Relaxed point defects in Ti20Ga7Sn8 (Pmma)

Each is one defect in a periodic cell, named by the atoms that it adds and removes. Nearby atoms may have rearranged, and its site needn't be the most stable one. Unless it was free, the lattice is the bulk crystal's, which may come from another functional.

One interstitial N atom (Ga56NSn64Ti160, net moment 0.2 μB), relaxed in r2SCAN with the lattice free:
281
Lattice="-11.0051 -0.0003 0.0037 0.0054 0.0052 -16.1231 16.4989 -27.762 24.1881" pbc="T T T"
Ti -4.255 0.001 -14.24
Ti -9.646 0.003 -13.997
Ga -6.92 -0.006 -13.06
Ga -1.406 -0.005 -13.089
Ti -8.259 -2.099 -12.071
Ti -5.501 -2.068 -12.115
Ti -2.743 -2.085 -12.071
Ti -0.001 -2.078 -12.089
Ga -4.129 0.005 -11.122
Ti -6.881 -4.829 -11.009
Ti -1.379 -4.829 -11.013
Sn -4.133 -3.98 -10.489
Sn 1.371 -3.992 -10.487
Ti -6.882 -0.005 -10.185
Ti -1.38 -0.005 -10.182
Ti -4.126 -6.79 -9.943
Ti 1.379 -6.799 -9.942
Ga -6.866 -2.528 -9.637
Ga -1.369 -2.531 -9.639
Sn -6.876 -6.735 -8.957
Sn -1.374 -6.733 -8.961
Ti -9.624 -1.51 -8.925
Ti -4.125 -1.505 -8.93
Ti -5.502 -9.111 -8.054
Ti -2.744 -9.111 -8.055
Ti 0.012 -9.109 -8.056
Ti 2.749 -9.11 -8.056
Ti -8.247 -4.33 -8.05
Ti -5.499 -4.337 -8.054
Ti -2.748 -4.329 -8.053
Ti 0.004 -4.334 -8.053
Ti -6.875 -1.521 -7.181
Ti -1.372 -1.526 -7.19
Sn -4.121 -6.733 -7.149
Sn 1.383 -6.734 -7.149
Ga -4.132 -2.527 -6.47
Ga 1.378 -2.527 -6.474
Ti -6.873 -6.796 -6.161
Ti -1.368 -6.804 -6.165
Ti -9.615 0 -5.94
Ti -4.113 0 -5.937
Sn -1.372 -9.573 -5.567
Sn 4.131 -9.568 -5.568
Sn -6.861 -3.986 -5.617
Sn -1.363 -3.997 -5.621
Ti -4.122 -8.668 -5.129
Ti 1.377 -8.67 -5.128
Ti -4.114 -4.833 -5.094
Ti 1.388 -4.832 -5.098
Ga -6.867 -0.01 -5
Ga -1.366 -0.012 -5.021
Ti -2.747 -11.64 -4.025
Ti 0.004 -11.64 -4.028
Ti 2.754 -11.639 -4.03
Ti 5.505 -11.639 -4.028
Ga -5.494 -6.761 -4.021
Ga -2.744 -6.763 -4.023
Ga 0.006 -6.758 -4.022
Ga 2.753 -6.765 -4.027
Ti -8.252 -2.09 -4.036
Ti -5.496 -2.071 -3.992
Ti -2.738 -2.104 -4.03
Ti 0.011 -2.083 -4.018
Ga 1.379 -13.882 -3.136
Ga 6.88 -13.881 -3.137
Ga -4.075 0.001 -3.062
Ti -6.879 -4.842 -2.95
Ga -9.589 0.001 -3.033
Ti -1.366 -8.673 -2.927
Ti 4.128 -8.67 -2.927
Ti -1.377 -4.834 -2.944
Sn -4.123 -9.57 -2.486
Sn 1.38 -9.572 -2.485
Sn -4.127 -3.98 -2.415
Sn 1.382 -3.986 -2.421
Ti -1.373 -13.883 -2.239
Ti 4.13 -13.882 -2.24
Ti -1.349 -0.008 -2.125
Ti -4.118 -6.792 -1.881
Ti 1.383 -6.795 -1.882
Ti -6.74 -0.006 -1.882
Ga -6.916 -2.57 -1.597
Ga -1.381 -2.533 -1.576
Sn 4.13 -16.614 -1.527
Sn 9.632 -16.613 -1.531
Sn -1.37 -11.149 -1.526
Sn 4.126 -11.149 -1.527
Ti 1.379 -15.701 -1.159
Ti 6.88 -15.699 -1.159
Ti 1.377 -12.065 -1.157
Ti 6.881 -12.061 -1.16
Sn -6.871 -6.741 -0.896
Sn -1.367 -6.746 -0.898
Ti -9.631 -1.502 -0.854
Ti -4.23 -1.467 -0.833
Ga 0.001 -13.884 0.004
Ga 2.753 -13.882 0.002
Ga 5.506 -13.879 0.002
Ga 8.257 -13.881 0.001
Ti -5.505 -9.119 0.008
Ti -2.746 -9.116 0.007
Ti 0.01 -9.12 0.006
Ti 2.746 -9.115 0.005
Ti -8.259 -4.356 0.021
Ti -2.742 -4.357 -0.002
Ti -5.502 -4.328 0.012
Ti 0.001 -4.336 0.008
N -5.5 -0.005 0
Ti -6.787 -1.476 0.837
Sn -4.131 -6.74 0.911
Sn 1.371 -6.745 0.912
Ti -1.363 -1.514 0.864
Ti -1.374 -15.703 1.165
Ti 4.129 -15.698 1.162
Ti -1.372 -12.063 1.164
Ti 4.128 -12.063 1.163
Sn 1.381 -16.617 1.531
Sn 6.877 -16.617 1.529
Sn -4.125 -11.153 1.536
Sn 1.378 -11.151 1.533
Ga -4.083 -2.567 1.61
Ga 1.384 -2.529 1.586
Ti -6.883 -6.797 1.898
Ti -1.379 -6.798 1.899
Ti 1.377 -13.883 2.244
Ti 6.88 -13.884 2.244
Sn -6.878 -3.984 2.435
Sn -1.377 -3.989 2.436
Sn 4.127 -18.19 2.488
Sn 9.631 -18.195 2.489
Sn -1.376 -9.571 2.496
Sn 4.127 -9.57 2.494
Ti 1.382 -19.095 2.929
Ti 6.873 -19.094 2.928
Ti -4.128 -8.671 2.934
Ti 1.375 -8.673 2.937
Ti -4.125 -4.846 2.966
Ti 1.38 -4.836 2.957
Ga -1.374 -13.883 3.141
Ga 4.129 -13.882 3.141
Ga 2.755 -21.004 4.028
Ga 5.504 -21.007 4.029
Ga 8.256 -20.999 4.024
Ga 11.012 -21.004 4.026
Ti 0.001 -16.127 4.032
Ti 2.752 -16.124 4.033
Ti 5.503 -16.125 4.032
Ti 8.254 -16.125 4.029
Ti -2.75 -11.642 4.037
Ti 0.001 -11.642 4.034
Ti 2.752 -11.642 4.033
Ti 5.502 -11.64 4.034
Ga -5.509 -6.763 4.04
Ga -2.752 -6.768 4.042
Ga 0 -6.76 4.037
Ga 2.748 -6.763 4.038
Ga 1.375 -13.885 4.925
Ga 6.877 -13.884 4.925
Ti 4.124 -22.931 5.108
Ti 9.629 -22.921 5.1
Ti 4.129 -19.094 5.129
Ti 9.632 -19.096 5.132
Ti -1.369 -8.673 5.138
Ti 4.122 -8.672 5.137
Sn 6.881 -23.778 5.63
Sn 12.382 -23.783 5.631
Sn 1.377 -18.197 5.572
Sn 6.879 -18.196 5.57
Sn -4.127 -9.572 5.577
Sn 1.376 -9.576 5.578
Ti -1.376 -13.883 5.822
Ti 4.126 -13.884 5.822
Ti 6.883 -20.969 6.167
Ti 12.387 -20.97 6.168
Ga 4.12 -25.238 6.48
Ga 9.587 -25.199 6.456
Sn 4.126 -16.616 6.533
Sn 9.629 -16.614 6.53
Sn -1.373 -11.15 6.537
Sn 4.123 -11.15 6.535
Ti 1.376 -15.704 6.902
Ti 6.876 -15.704 6.902
Ti 1.374 -12.069 6.904
Ti 6.878 -12.063 6.901
Ti 6.867 -26.253 7.202
Ti 12.291 -26.291 7.228
Sn 4.133 -21.022 7.154
Sn 9.634 -21.027 7.154
Ti 13.763 -23.411 8.045
Ti 5.502 -23.431 8.058
Ti 8.246 -23.41 8.068
Ti 11.006 -23.438 8.054
Ti 2.758 -18.652 8.061
Ti 8.25 -18.651 8.058
Ti 5.494 -18.647 8.06
Ti 11.008 -18.648 8.058
Ga -0.002 -13.888 8.064
Ga 2.751 -13.885 8.064
Ga 5.503 -13.883 8.062
Ga 8.252 -13.885 8.061
Ti 9.733 -26.3 8.899
Ti 15.135 -26.265 8.92
Sn 6.871 -21.021 8.964
Sn 12.374 -21.026 8.962
Ti -1.377 -15.706 9.226
Ti 4.127 -15.702 9.223
Ti -1.376 -12.068 9.225
Ti 4.125 -12.066 9.225
Ga 6.885 -25.234 9.642
Sn 1.378 -16.618 9.593
Sn 6.874 -16.618 9.592
Sn -4.128 -11.154 9.597
Sn 1.374 -11.153 9.593
Ga 12.42 -25.197 9.663
Ti 4.12 -20.971 9.948
Ti 9.622 -20.975 9.946
Ti 1.373 -13.885 10.306
Ti 6.877 -13.884 10.305
Sn 4.122 -23.781 10.487
Sn 9.631 -23.787 10.481
Sn 4.124 -18.195 10.551
Sn 9.627 -18.197 10.552
Ti 6.88 -22.933 11.01
Ti 12.382 -22.925 11.016
Ti 1.376 -19.096 10.993
Ti 6.87 -19.094 10.993
Ga -1.377 -13.886 11.203
Ga 4.125 -13.885 11.202
Ti 5.493 -25.684 12.084
Ti 8.242 -25.663 12.096
Ti 10.999 -25.696 12.058
Ti 13.756 -25.677 12.102
Ga 2.75 -21.002 12.093
Ga 5.498 -21.009 12.088
Ga 8.248 -21.004 12.089
Ga 10.997 -21.006 12.087
Ti -0.001 -16.128 12.094
Ti 2.749 -16.128 12.096
Ti 5.5 -16.127 12.094
Ti 8.251 -16.127 12.091
Ga 6.87 -27.755 13.087
Ti 4.115 -22.935 13.164
Ti 9.618 -22.934 13.16
Ti 4.127 -19.097 13.194
Ti 9.626 -19.099 13.195
Sn 1.373 -18.199 13.634
Sn 6.876 -18.194 13.633
Sn 6.866 -23.77 13.687
Sn 12.364 -23.781 13.683
Ti 6.872 -20.963 14.231
Ti 12.377 -20.97 14.227
Ga 4.126 -25.24 14.54
Ga 9.635 -25.24 14.536
Ti 12.379 -26.246 15.247
Sn 4.121 -21.033 15.215
Sn 9.625 -21.034 15.215
Ti 6.876 -26.241 15.256
Ti 5.499 -23.433 16.119
Ti 8.252 -23.438 16.118
Ti 11.002 -23.43 16.12
Ti 13.751 -23.437 16.116
Ti 2.754 -18.657 16.122
Ti 5.492 -18.658 16.121
Ti 8.247 -18.656 16.121
Ti 11.006 -18.656 16.12
Ti 9.628 -26.262 16.996
Ti 15.128 -26.257 16.991
Sn 6.877 -21.034 17.027
Sn 12.38 -21.032 17.023
Ga 6.873 -25.236 17.705
Ga 12.369 -25.239 17.703
Ti 4.125 -20.968 18.008
Ti 9.63 -20.977 18.009
Sn 4.133 -23.775 18.553
Sn 9.637 -23.787 18.555
Ti 6.883 -22.938 19.079
Ti 12.384 -22.938 19.075
Ti 8.247 -25.682 20.137
Ti 13.762 -25.668 20.137
Ti 5.505 -25.689 20.155
Ti 11.004 -25.699 20.181
